Relaxed structures: SrTiF6

In SrTiF6, every Ti atom was replaced by Si, Zr or Hf. Each began in the structure of SrTiF6, and the atoms and the lattice relaxed within its symmetry.

SrTiF6 (R-3), relaxed in PBEsol (our DFT code):
{"group": "R-3", "cell": {"a": 6.041, "c": 14.797}, "sites": [["F", "18f", 0.0415, 0.5234, 0.2396], ["Sr", "3a", 0, 0, 0], ["Ti", "3b", 0, 0, 0.5]]}

SrTiF6 (R-3), relaxed in mBEEF (VASP):
{"group": "R-3", "cell": {"a": 6.073, "c": 14.876}, "sites": [["F", "18f", 0.043, 0.5178, 0.2393], ["Sr", "3a", 0, 0, 0], ["Ti", "3b", 0, 0, 0.5]]}

SrSiF6 (R-3), relaxed in r2SCAN (our DFT code):
{"group": "R-3", "cell": {"a": 5.797, "c": 14.2}, "sites": [["F", "18f", 0.0582, 0.5327, 0.2355], ["Si", "3b", 0, 0, 0.5], ["Sr", "3a", 0, 0, 0]]}

SrSiF6 (R-3), relaxed in mBEEF (VASP):
{"group": "R-3", "cell": {"a": 5.807, "c": 14.226}, "sites": [["F", "18f", 0.0589, 0.5245, 0.2353], ["Si", "3b", 0, 0, 0.5], ["Sr", "3a", 0, 0, 0]]}

SrZrF6 (Fm-3m), relaxed in mBEEF (VASP):
{"group": "Fm-3m", "cell": {"a": 8.881}, "sites": [["F", "24e", 0, 0, 0.2731], ["Sr", "4a", 0, 0, 0], ["Zr", "4b", 0, 0, 0.5]]}

SrHfF6 (Fm-3m), relaxed in PBEsol (our DFT code):
{"group": "Fm-3m", "cell": {"a": 8.808}, "sites": [["F", "24e", 0, 0, 0.2727], ["Hf", "4b", 0, 0, 0.5], ["Sr", "4a", 0, 0, 0]]}

SrHfF6 (Fm-3m), relaxed in mBEEF (VASP):
{"group": "Fm-3m", "cell": {"a": 8.823}, "sites": [["F", "24e", 0, 0, 0.2749], ["Hf", "4b", 0, 0, 0.5], ["Sr", "4a", 0, 0, 0]]}

SrSiF6 (Fm-3m), held on the lattice of SrTiF6, relaxed in r2SCAN (our DFT code):
{"group": "Fm-3m", "cell": {"a": 8.572}, "sites": [["F", "24e", 0, 0, 0.3001], ["Si", "4b", 0, 0, 0.5], ["Sr", "4a", 0, 0, 0]]}

SrSiF6 (Fm-3m), held on the lattice of SrTiF6, relaxed in PBEsol (our DFT code):
{"group": "Fm-3m", "cell": {"a": 8.543}, "sites": [["F", "24e", 0, 0, 0.2985], ["Si", "4b", 0, 0, 0.5], ["Sr", "4a", 0, 0, 0]]}

SrSiF6 (Fm-3m), held on the lattice of SrTiF6, relaxed in mBEEF (VASP):
{"group": "Fm-3m", "cell": {"a": 8.589}, "sites": [["F", "24e", 0, 0, 0.3006], ["Si", "4b", 0, 0, 0.5], ["Sr", "4a", 0, 0, 0]]}
